Relaxed structures from a DFT study of Cu on Ti's site at the prismatic ⟨a⟩ edge dislocation in Ti (P63/mmc)

They can include metastable forms and reference structures, such as a clean host or a free molecule. Learned potentials proposed many of the starting structures, and made any amorphous part.

The defect in the dipole's cell (CuTi647), relaxed in PBEsol with the first 422 atoms held:
648
Lattice="39.0903 0 0 1.3669 30.2865 0 0 0 9.1859" pbc="T T T"
Ti 32.385 1.411 0.001
Ti 23.411 1.481 0.001
Ti 35.373 1.464 0.001
Ti 38.375 1.549 0.001
Ti 20.424 1.571 0.001
Ti 2.349 1.72 0.001
Ti 17.387 1.731 0.001
Ti 5.351 1.794 0.001
Ti 8.366 1.8 0.001
Ti 11.387 1.804 0.001
Ti 14.396 1.802 0.001
Ti 24.913 3.932 0.001
Ti 27.893 3.876 0.001
Ti 30.874 3.868 0.001
Ti 33.861 3.909 0.001
Ti 21.937 4.013 0.001
Ti 36.849 3.979 0.001
Ti 0.764 4.079 0.001
Ti 18.945 4.115 0.001
Ti 3.854 4.269 0.001
Ti 6.862 4.295 0.001
Ti 9.87 4.295 0.001
Ti 12.877 4.305 0.001
Ti 15.878 4.289 0.001
Ti 26.432 6.398 0.001
Ti 29.382 6.362 0.001
Ti 32.337 6.375 0.001
Ti 35.302 6.436 0.001
Ti 23.477 6.478 0.001
Ti 38.282 6.525 0.001
Ti 2.228 6.642 0.002
Ti 20.506 6.574 0.001
Ti 17.483 6.685 0.001
Ti 5.391 6.898 0.001
Ti 8.375 6.884 0.002
Ti 11.351 6.891 0.001
Ti 14.333 6.92 0.001
Ti 27.943 8.894 0.002
Ti 30.827 8.877 0.002
Ti 33.71 8.913 0.002
Ti 25.071 8.961 0.001
Ti 36.578 9 0.001
Ti 22.211 9.059 0.001
Ti 39.423 9.109 0.001
Ti 19.377 9.171 0.001
Ti 3.113 9.296 0.001
Ti 16.602 9.344 0.001
Ti 5.839 9.607 0.001
Ti 8.523 9.632 0
Ti 11.192 9.638 0.001
Ti 13.875 9.627 0
Ti 37.869 11.627 0.001
Ti 1.561 11.802 0.001
Ti 18.141 11.864 0.001
Ti 4.327 12.024 0.001
Ti 15.372 12.058 0
Ti 7.117 12.158 0
Ti 9.85 12.176 0
Ti 12.583 12.172 0
Ti 39.161 14.312 0.001
Ti 2.85 14.49 0
Ti 16.836 14.532 0
Ti 5.649 14.619 0
Ti 14.035 14.642 0
Ti 8.451 14.713 0
Ti 11.234 14.721 0
Ti 1.383 16.986 0.001
Ti 4.19 17.102 0
Ti 15.478 17.134 0
Ti 7.008 17.199 0
Ti 12.66 17.216 0
Ti 9.834 17.254 0
Ti 2.712 19.585 0
Ti 5.546 19.679 0
Ti 8.393 19.742 0
Ti 14.098 19.705 0
Ti 11.25 19.751 0
Ti 1.205 22.046 0.001
Ti 4.048 22.139 0
Ti 6.919 22.209 0
Ti 9.806 22.24 0
Ti 12.693 22.23 0
Ti 15.567 22.177 0
Ti 2.381 24.583 0.001
Ti 17.145 24.63 0.001
Ti 5.343 24.656 0.001
Ti 8.299 24.703 0.001
Ti 11.252 24.716 0.001
Ti 14.201 24.69 0
Ti 39.858 26.967 0.001
Ti 3.774 27.076 0.001
Ti 6.763 27.138 0.001
Ti 15.732 27.129 0.001
Ti 9.754 27.17 0.001
Ti 12.748 27.167 0.001
Ti 38.268 29.313 0.001
Ti 2.236 29.48 0.001
Ti 20.234 29.476 0.001
Ti 5.241 29.573 0.001
Ti 8.236 29.614 0.001
Ti 11.249 29.623 0.001
Ti 14.257 29.614 0.001
Ti 17.243 29.571 0.001
Ti 33.896 0.686 2.298
Ti 21.884 0.766 2.297
Ti 36.899 0.769 2.298
Ti 0.867 0.935 2.298
Ti 18.854 0.921 2.297
Ti 3.864 1.004 2.298
Ti 6.856 1.041 2.298
Ti 9.875 1.048 2.298
Ti 12.889 1.037 2.298
Ti 15.872 0.995 2.297
Ti 26.385 3.129 2.298
Ti 29.379 3.104 2.298
Ti 32.376 3.125 2.298
Ti 23.403 3.187 2.298
Ti 35.368 3.178 2.298
Ti 20.412 3.292 2.297
Ti 38.373 3.281 2.298
Ti 2.346 3.454 2.298
Ti 5.339 3.489 2.298
Ti 8.357 3.471 2.298
Ti 11.383 3.473 2.298
Ti 14.395 3.491 2.297
Ti 17.376 3.454 2.297
Ti 24.949 5.619 2.298
Ti 27.9 5.572 2.298
Ti 30.854 5.567 2.298
Ti 33.814 5.604 2.298
Ti 22 5.694 2.297
Ti 36.776 5.669 2.298
Ti 0.678 5.772 2.298
Ti 19.022 5.796 2.297
Ti 3.771 5.925 2.298
Ti 6.843 5.861 2.298
Ti 9.865 5.852 2.298
Ti 12.887 5.869 2.298
Ti 15.95 5.94 2.297
Ti 29.377 8.042 2.298
Ti 23.627 8.146 2.298
Ti 26.494 8.072 2.298
Ti 32.266 8.056 2.298
Ti 35.148 8.111 2.298
Ti 20.787 8.239 2.297
Ti 38.002 8.199 2.298
Ti 1.756 8.311 2.298
Ti 7.156 8.42 2.299
Ti 9.861 8.409 2.297
Ti 12.566 8.43 2.298
Ti 17.958 8.35 2.297
Ti 4.507 8.522 2.297
Ti 15.214 8.545 2.297
Ti 33.66 10.571 2.298
Ti 22.278 10.708 2.297
Ti 36.501 10.655 2.298
Ti 19.467 10.822 2.297
Ti 39.325 10.765 2.298
Ti 3.027 10.933 2.298
Ti 8.491 11.031 2.296
Ti 11.216 11.036 2.297
Ti 16.682 10.976 2.297
Ti 5.783 11.106 2.297
Ti 13.925 11.126 2.296
Ti 37.844 13.247 2.298
Ti 1.539 13.408 2.297
Ti 18.159 13.468 2.297
Ti 4.312 13.583 2.297
Ti 15.382 13.616 2.296
Ti 7.101 13.678 2.296
Ti 9.845 13.676 2.296
Ti 12.59 13.691 2.296
Ti 39.16 15.911 2.297
Ti 2.842 16.089 2.297
Ti 16.836 16.133 2.297
Ti 5.642 16.208 2.297
Ti 14.029 16.231 2.296
Ti 8.444 16.283 2.297
Ti 11.225 16.29 2.296
Ti 1.352 18.601 2.297
Ti 4.16 18.729 2.297
Ti 6.988 18.82 2.297
Ti 12.653 18.835 2.297
Ti 15.484 18.76 2.297
Ti 9.82 18.866 2.297
Ti 2.621 21.239 2.297
Ti 5.482 21.335 2.297
Ti 8.358 21.395 2.297
Ti 11.242 21.402 2.297
Ti 14.12 21.357 2.297
Ti 39.953 23.716 2.297
Ti 3.851 23.811 2.297
Ti 15.668 23.847 2.297
Ti 6.816 23.886 2.297
Ti 9.772 23.919 2.297
Ti 12.721 23.905 2.297
Ti 38.375 26.168 2.297
Ti 2.291 26.268 2.297
Ti 5.279 26.346 2.297
Ti 17.201 26.312 2.297
Ti 8.265 26.399 2.297
Ti 11.247 26.414 2.297
Ti 14.226 26.38 2.297
Ti 36.784 28.528 2.297
Ti 39.85 28.698 2.297
Ti 3.764 28.789 2.297
Ti 6.75 28.849 2.297
Ti 15.731 28.833 2.297
Ti 18.706 28.764 2.297
Ti 9.744 28.885 2.297
Ti 12.745 28.879 2.297
Ti 32.385 1.41 4.594
Ti 23.411 1.481 4.594
Ti 35.373 1.464 4.594
Ti 38.375 1.549 4.594
Ti 20.424 1.571 4.594
Ti 2.349 1.72 4.594
Ti 17.387 1.73 4.594
Ti 5.351 1.794 4.594
Ti 8.366 1.8 4.594
Ti 11.387 1.803 4.594
Ti 14.396 1.802 4.594
Ti 24.913 3.932 4.594
Ti 27.893 3.875 4.594
Ti 30.874 3.868 4.594
Ti 33.861 3.909 4.594
Ti 21.937 4.013 4.594
Ti 36.849 3.979 4.594
Ti 0.764 4.079 4.594
Ti 18.945 4.115 4.594
Ti 3.854 4.269 4.594
Ti 6.862 4.295 4.594
Ti 9.87 4.295 4.594
Ti 12.877 4.305 4.594
Ti 15.878 4.289 4.594
Ti 26.432 6.398 4.594
Ti 29.382 6.362 4.594
Ti 32.337 6.375 4.594
Ti 35.302 6.436 4.594
Ti 23.477 6.478 4.594
Ti 38.282 6.525 4.594
Ti 2.228 6.642 4.595
Ti 20.506 6.574 4.594
Ti 17.483 6.685 4.594
Ti 5.39 6.898 4.594
Ti 8.375 6.884 4.595
Ti 11.351 6.89 4.594
Ti 14.332 6.92 4.594
Ti 27.943 8.894 4.594
Ti 30.827 8.877 4.595
Ti 33.71 8.913 4.595
Ti 25.071 8.961 4.594
Ti 36.578 9 4.594
Ti 22.211 9.059 4.594
Ti 39.423 9.109 4.594
Ti 19.377 9.171 4.594
Ti 3.113 9.296 4.594
Ti 16.602 9.344 4.594
Ti 5.839 9.607 4.594
Ti 8.523 9.632 4.593
Ti 11.192 9.638 4.594
Ti 13.875 9.628 4.593
Ti 37.869 11.626 4.594
Ti 1.561 11.802 4.594
Ti 18.142 11.864 4.594
Ti 4.327 12.024 4.593
Ti 15.372 12.058 4.593
Ti 7.117 12.158 4.593
Ti 9.85 12.176 4.593
Ti 12.583 12.172 4.593
Ti 39.161 14.313 4.594
Ti 2.85 14.49 4.593
Ti 16.836 14.532 4.593
Ti 5.649 14.619 4.593
Ti 14.035 14.642 4.593
Ti 8.451 14.714 4.593
Ti 11.234 14.721 4.593
Ti 1.383 16.986 4.594
Ti 4.19 17.102 4.593
Ti 15.478 17.134 4.593
Ti 7.008 17.199 4.593
Ti 12.66 17.216 4.593
Ti 9.834 17.254 4.593
Ti 2.712 19.585 4.593
Ti 5.546 19.679 4.593
Ti 8.393 19.742 4.593
Ti 14.098 19.705 4.593
Ti 11.25 19.751 4.593
Ti 1.205 22.046 4.594
Ti 4.048 22.139 4.593
Ti 6.919 22.209 4.593
Ti 9.806 22.24 4.593
Ti 12.693 22.23 4.593
Ti 15.567 22.177 4.593
Ti 2.381 24.582 4.593
Ti 17.145 24.63 4.593
Ti 5.343 24.656 4.594
Ti 8.299 24.703 4.593
Ti 11.252 24.716 4.593
Ti 14.201 24.69 4.593
Ti 39.858 26.967 4.594
Ti 3.774 27.076 4.594
Ti 6.763 27.138 4.594
Ti 15.732 27.129 4.594
Ti 9.754 27.17 4.594
Ti 12.748 27.167 4.594
Ti 38.268 29.313 4.594
Ti 2.236 29.48 4.594
Ti 20.234 29.476 4.594
Ti 5.241 29.573 4.594
Ti 8.236 29.614 4.594
Ti 11.249 29.623 4.594
Ti 14.257 29.615 4.594
Ti 17.243 29.571 4.594
Ti 33.896 0.685 6.891
Ti 21.884 0.766 6.89
Ti 36.899 0.769 6.89
Ti 0.867 0.935 6.891
Ti 18.854 0.92 6.89
Ti 3.864 1.004 6.89
Ti 6.856 1.041 6.891
Ti 9.875 1.048 6.891
Ti 12.889 1.037 6.89
Ti 15.872 0.995 6.89
Ti 26.385 3.129 6.891
Ti 29.379 3.104 6.891
Ti 32.376 3.125 6.891
Ti 23.403 3.187 6.89
Ti 35.368 3.178 6.891
Ti 20.412 3.292 6.89
Ti 38.373 3.281 6.891
Ti 2.346 3.454 6.891
Ti 5.339 3.489 6.891
Ti 8.357 3.471 6.891
Ti 11.383 3.473 6.891
Ti 14.395 3.491 6.89
Ti 17.376 3.454 6.89
Ti 24.949 5.619 6.891
Ti 27.901 5.572 6.891
Ti 30.854 5.567 6.891
Ti 33.814 5.604 6.891
Ti 22 5.694 6.89
Ti 36.776 5.669 6.891
Ti 0.678 5.773 6.891
Ti 19.022 5.796 6.89
Ti 3.771 5.925 6.891
Ti 6.843 5.861 6.89
Ti 9.865 5.852 6.891
Ti 12.887 5.869 6.891
Ti 15.95 5.94 6.89
Ti 29.377 8.042 6.891
Ti 23.627 8.146 6.891
Ti 26.494 8.072 6.891
Ti 32.266 8.056 6.891
Ti 35.148 8.111 6.891
Ti 20.787 8.239 6.89
Ti 38.002 8.199 6.891
Ti 1.756 8.311 6.891
Ti 7.156 8.42 6.893
Ti 9.861 8.409 6.89
Ti 12.566 8.43 6.89
Ti 17.958 8.35 6.89
Ti 4.507 8.522 6.89
Ti 15.214 8.545 6.89
Ti 33.66 10.571 6.891
Ti 22.278 10.708 6.89
Ti 36.501 10.655 6.891
Ti 19.467 10.822 6.89
Ti 39.325 10.765 6.891
Ti 3.027 10.933 6.891
Ti 8.491 11.031 6.889
Ti 11.216 11.037 6.89
Ti 16.682 10.977 6.89
Ti 5.783 11.106 6.89
Ti 13.925 11.126 6.889
Ti 37.844 13.247 6.891
Ti 1.539 13.408 6.89
Ti 18.159 13.468 6.89
Ti 4.312 13.583 6.89
Ti 15.382 13.616 6.889
Ti 7.101 13.678 6.889
Ti 9.845 13.676 6.89
Ti 12.59 13.691 6.889
Ti 39.16 15.911 6.89
Ti 2.842 16.089 6.89
Ti 16.835 16.133 6.89
Ti 5.642 16.209 6.89
Ti 14.029 16.231 6.89
Ti 8.444 16.283 6.89
Ti 11.226 16.29 6.89
Ti 1.352 18.601 6.89
Ti 4.16 18.729 6.89
Ti 6.988 18.82 6.89
Ti 12.653 18.835 6.89
Ti 15.484 18.76 6.89
Ti 9.82 18.866 6.89
Ti 2.621 21.239 6.89
Ti 5.482 21.335 6.89
Ti 8.358 21.395 6.89
Ti 11.242 21.402 6.89
Ti 14.12 21.357 6.89
Ti 39.953 23.716 6.89
Ti 3.851 23.811 6.89
Ti 15.668 23.847 6.89
Ti 6.816 23.886 6.89
Ti 9.772 23.919 6.89
Ti 12.721 23.905 6.89
Ti 38.375 26.168 6.89
Ti 2.291 26.268 6.89
Ti 5.279 26.346 6.89
Ti 17.201 26.312 6.89
Ti 8.265 26.399 6.89
Ti 11.247 26.414 6.89
Ti 14.226 26.38 6.89
Ti 36.784 28.528 6.89
Ti 39.85 28.698 6.89
Ti 3.764 28.789 6.89
Ti 6.75 28.849 6.89
Ti 15.731 28.832 6.89
Ti 18.706 28.764 6.89
Ti 9.744 28.885 6.89
Ti 12.745 28.879 6.89
Ti 29.39 1.387 0.003
Ti 29.387 11.424 0.001
Ti 32.223 11.441 0.001
Ti 26.556 11.48 0.001
Ti 35.054 11.512 0.001
Ti 23.732 11.575 0.002
Ti 20.921 11.695 0
Ti 27.994 14.016 0.006
Ti 33.584 14.042 0.002
Ti 36.386 14.145 0.002
Ti 22.394 14.214 0.002
Ti 19.62 14.379 0.004
Ti 26.645 16.634 0.005
Ti 29.377 16.605 0.002
Ti 32.134 16.574 0.005
Ti 23.844 16.725 0.018
Ti 34.92 16.66 0.001
Ti 19.751 19.527 0.005
Ti 38.985 19.468 0.003
Ti 16.93 19.627 0.002
Ti 34.702 21.74 0.017
Ti 24.05 21.822 0.042
Ti 32.04 21.845 0.045
Ti 29.376 21.857 0.003
Ti 37.451 21.934 0.002
Ti 21.259 21.994 0.01
Ti 26.272 24.366 0.037
Ti 29.297 24.4 0.01
Ti 20.122 24.544 0.01
Ti 38.481 24.479 0.003
Ti 24.751 26.791 0.005
Ti 30.786 26.793 0.01
Ti 33.814 26.779 0.004
Ti 21.729 26.924 0.004
Ti 18.721 27.053 -0.001
Ti 29.258 29.226 0
Ti 32.28 29.223 0
Ti 26.254 29.255 0.005
Ti 35.277 29.255 0.002
Ti 28.025 19.339 0.141
Ti 24.877 0.688 2.297
Ti 27.872 0.657 2.298
Ti 30.895 0.654 2.297
Ti 27.951 10.549 2.297
Ti 30.806 10.535 2.298
Ti 25.109 10.612 2.297
Ti 29.377 13.038 2.297
Ti 26.548 13.102 2.297
Ti 32.203 13.068 2.297
Ti 35.027 13.142 2.297
Ti 23.744 13.206 2.297
Ti 20.939 13.312 2.297
Ti 27.981 15.603 2.297
Ti 30.762 15.56 2.297
Ti 33.571 15.637 2.297
Ti 25.19 15.695 2.296
Ti 36.375 15.746 2.297
Ti 22.382 15.822 2.296
Ti 19.612 15.991 2.297
Ti 29.399 18.121 2.296
Ti 32.104 18.113 2.296
Ti 26.597 18.181 2.296
Ti 34.892 18.223 2.296
Ti 23.856 18.351 2.296
Ti 37.656 18.419 2.297
Ti 21.102 18.506 2.296
Ti 18.302 18.653 2.297
Ti 30.577 20.63 2.297
Ti 33.34 20.65 2.296
Ti 25.507 20.762 2.296
Cu 28.031 20.773 2.297
Ti 36.094 20.919 2.297
Ti 22.658 20.994 2.297
Ti 38.87 21.121 2.297
Ti 19.841 21.18 2.297
Ti 16.992 21.279 2.297
Ti 27.855 23.336 2.296
Ti 30.822 23.408 2.296
Ti 33.789 23.372 2.297
Ti 24.697 23.502 2.297
Ti 36.916 23.598 2.297
Ti 21.669 23.654 2.297
Ti 18.637 23.756 2.297
Ti 26.273 26.007 2.297
Ti 29.241 25.983 2.297
Ti 32.285 25.978 2.297
Ti 35.296 25.988 2.297
Ti 23.214 26.081 2.297
Ti 20.185 26.228 2.297
Ti 24.724 28.517 2.297
Ti 27.744 28.47 2.297
Ti 30.763 28.48 2.297
Ti 33.781 28.474 2.297
Ti 21.708 28.659 2.297
Ti 28.025 19.339 4.453
Ti 32.039 21.845 4.547
Ti 26.393 1.416 4.597
Ti 29.39 1.387 4.593
Ti 29.387 11.424 4.594
Ti 32.223 11.441 4.594
Ti 26.556 11.48 4.593
Ti 35.054 11.512 4.594
Ti 23.732 11.575 4.592
Ti 20.921 11.695 4.594
Ti 27.994 14.016 4.588
Ti 30.777 13.993 4.597
Ti 33.584 14.042 4.592
Ti 25.196 14.106 4.597
Ti 36.386 14.145 4.594
Ti 22.394 14.214 4.592
Ti 19.62 14.379 4.59
Ti 26.645 16.634 4.588
Ti 29.377 16.605 4.591
Ti 32.134 16.574 4.589
Ti 23.844 16.725 4.576
Ti 34.92 16.66 4.593
Ti 37.69 16.823 4.595
Ti 21.075 16.892 4.597
Ti 18.287 17.035 4.598
Ti 33.451 19.148 4.595
Ti 25.296 19.192 4.609
Ti 30.748 19.199 4.606
Ti 36.2 19.31 4.599
Ti 22.543 19.382 4.616
Ti 19.751 19.527 4.589
Ti 38.985 19.468 4.591
Ti 16.93 19.627 4.592
Ti 34.702 21.74 4.578
Ti 24.05 21.821 4.551
Ti 29.376 21.857 4.59
Ti 37.451 21.934 4.593
Ti 21.259 21.994 4.583
Ti 18.423 22.095 4.597
Ti 35.384 24.337 4.598
Ti 23.142 24.415 4.611
Ti 26.272 24.366 4.556
Ti 29.297 24.4 4.583
Ti 32.327 24.409 4.599
Ti 20.122 24.544 4.584
Ti 38.481 24.479 4.591
Ti 24.751 26.791 4.589
Ti 27.754 26.794 4.61
Ti 30.786 26.793 4.584
Ti 33.814 26.779 4.591
Ti 36.804 26.798 4.596
Ti 21.729 26.924 4.59
Ti 18.721 27.053 4.595
Ti 29.258 29.225 4.595
Ti 32.28 29.223 4.595
Ti 23.268 29.323 4.598
Ti 26.254 29.255 4.589
Ti 35.278 29.255 4.593
Ti 26.672 21.819 4.743
Ti 24.871 0.681 6.89
Ti 27.883 0.655 6.891
Ti 30.893 0.654 6.891
Ti 27.95 10.545 6.891
Ti 30.807 10.536 6.891
Ti 25.107 10.612 6.89
Ti 29.375 13.036 6.89
Ti 26.551 13.096 6.89
Ti 32.206 13.068 6.891
Ti 35.027 13.142 6.891
Ti 23.74 13.199 6.89
Ti 20.936 13.313 6.89
Ti 27.974 15.581 6.89
Ti 30.763 15.574 6.89
Ti 33.569 15.63 6.89
Ti 25.183 15.708 6.89
Ti 36.373 15.744 6.89
Ti 22.396 15.812 6.889
Ti 19.614 15.976 6.89
Ti 26.674 18.141 6.889
Ti 29.335 18.118 6.889
Ti 32.106 18.104 6.889
Ti 34.894 18.215 6.889
Ti 23.854 18.268 6.889
Ti 37.661 18.427 6.89
Ti 21.073 18.503 6.889
Ti 18.299 18.664 6.89
Ti 28.061 20.633 6.889
Ti 30.729 20.643 6.889
Ti 33.382 20.641 6.889
Ti 25.312 20.717 6.889
Ti 36.083 20.948 6.89
Ti 22.64 21.063 6.889
Ti 38.867 21.116 6.89
Ti 19.846 21.172 6.889
Ti 16.986 21.278 6.89
Ti 24.781 23.438 6.89
Ti 27.816 23.436 6.89
Ti 30.793 23.374 6.89
Ti 33.767 23.353 6.89
Ti 36.934 23.606 6.89
Ti 21.608 23.654 6.89
Ti 18.635 23.768 6.89
Ti 26.236 25.97 6.89
Ti 29.293 25.975 6.89
Ti 32.285 25.976 6.89
Ti 35.286 25.985 6.89
Ti 23.207 26.099 6.89
Ti 20.191 26.219 6.89
Ti 24.74 28.506 6.89
Ti 27.737 28.483 6.89
Ti 30.762 28.466 6.89
Ti 33.786 28.47 6.89
Ti 21.701 28.653 6.89
Ti 26.672 21.819 9.036
Ti 26.393 1.416 9.184
Ti 30.776 13.993 9.183
Ti 25.196 14.106 9.183
Ti 37.69 16.823 9.185
Ti 21.075 16.892 9.182
Ti 18.287 17.035 9.182
Ti 33.451 19.148 9.184
Ti 25.296 19.192 9.17
Ti 30.747 19.199 9.173
Ti 36.2 19.309 9.18
Ti 22.543 19.382 9.163
Ti 18.424 22.095 9.182
Ti 35.384 24.337 9.182
Ti 23.142 24.415 9.169
Ti 32.327 24.409 9.181
Ti 27.754 26.794 9.17
Ti 36.804 26.798 9.185
Ti 23.268 29.323 9.182
